Relaxed crystal structures

SrDy2Al2O7 (I4/mmm), relaxed in r2SCAN:
{"group": "I4/mmm", "cell": {"a": 3.689, "c": 19.471}, "sites": [["Sr", "2a", 0, 0, 0], ["Dy", "4e", 0, 0, 0.1817], ["Al", "4e", 0, 0, 0.4035], ["O", "2b", 0, 0, 0.5], ["O", "4e", 0, 0, 0.2952], ["O", "8g", 0, 0.5, 0.1059]]}

Sr3Sc2O5Cl2 (I4/mmm), relaxed in r2SCAN:
{"group": "I4/mmm", "cell": {"a": 4.109, "c": 23.635}, "sites": [["Sr", "2a", 0, 0, 0], ["Sr", "4e", 0, 0, 0.1585], ["Sc", "4e", 0, 0, 0.4167], ["O", "2b", 0, 0, 0.5], ["Cl", "4e", 0, 0, 0.2948], ["O", "8g", 0, 0.5, 0.0943]]}

Ra2SrTi2O7 (I4/mmm), relaxed in r2SCAN:
{"group": "I4/mmm", "cell": {"a": 3.998, "c": 21.721}, "sites": [["Sr", "2a", 0, 0, 0], ["Ra", "4e", 0, 0, 0.1812], ["Ti", "4e", 0, 0, 0.4104], ["O", "2b", 0, 0, 0.5], ["O", "4e", 0, 0, 0.3204], ["O", "8g", 0, 0.5, 0.0881]]}

Ba2SrTa2O5N2 (I4/mmm), relaxed in r2SCAN:
{"group": "I4/mmm", "cell": {"a": 4.048, "c": 22.14}, "sites": [["Sr", "2a", 0, 0, 0], ["Ba", "4e", 0, 0, 0.1866], ["Ta", "4e", 0, 0, 0.4038], ["O", "2b", 0, 0, 0.5], ["N", "4e", 0, 0, 0.3179], ["O", "8g", 0, 0.5, 0.0876]]}

Ba2SrGe2O7 (I4/mmm), relaxed in r2SCAN:
{"group": "I4/mmm", "cell": {"a": 3.909, "c": 20.708}, "sites": [["Sr", "2a", 0, 0, 0], ["Ba", "4e", 0, 0, 0.1817], ["Ge", "4e", 0, 0, 0.4092], ["O", "2b", 0, 0, 0.5], ["O", "4e", 0, 0, 0.3184], ["O", "8g", 0, 0.5, 0.0892]]}

Ba2SrTi2O7 (I4mm), relaxed in r2SCAN:
{"group": "I4mm", "cell": {"a": 3.975, "c": 20.983}, "sites": [["Ba", "2a", 0, 0, 0], ["Ba", "2a", 0, 0, 0.1867], ["Sr", "2a", 0, 0, 0.8194], ["Ti", "2a", 0, 0, 0.5973], ["Ti", "2a", 0, 0, 0.4026], ["O", "2a", 0, 0, 0.499], ["O", "2a", 0, 0, 0.6902], ["O", "2a", 0, 0, 0.3108], ["O", "4b", 0, 0.5, 0.0955], ["O", "4b", 0, 0.5, 0.9017]]}

Ba2SrTi2O7 (P4/nmm), relaxed in r2SCAN:
{"group": "P4/nmm", "origin": 2, "cell": {"a": 3.975, "c": 20.936}, "sites": [["Sr", "2c", 0.25, 0.25, 0.0641], ["Ba", "2c", 0.25, 0.25, 0.244], ["Ba", "2c", 0.25, 0.25, 0.432], ["Ti", "2c", 0.25, 0.25, 0.8542], ["Ti", "2c", 0.25, 0.25, 0.659], ["O", "2c", 0.25, 0.25, 0.9458], ["O", "2c", 0.25, 0.25, 0.7562], ["O", "2c", 0.25, 0.25, 0.5659], ["O", "4f", 0.75, 0.25, 0.1463], ["O", "4f", 0.75, 0.25, 0.3405]]}

Ba2SrTi2O7 (R-3m), relaxed in r2SCAN:
{"group": "R-3m", "cell": {"a": 5.896, "c": 36.778}, "sites": [["Sr", "3a", 0, 0, 0], ["Sr", "3b", 0, 0, 0.5], ["Ba", "6c", 0, 0, 0.0957], ["Ba", "6c", 0, 0, 0.3023], ["Ti", "6c", 0, 0, 0.2101], ["Ti", "6c", 0, 0, 0.4002], ["O", "6c", 0, 0, 0.1627], ["O", "18h", 0.1817, 0.8183, 0.04], ["O", "18h", 0.4974, 0.5026, 0.1053]]}
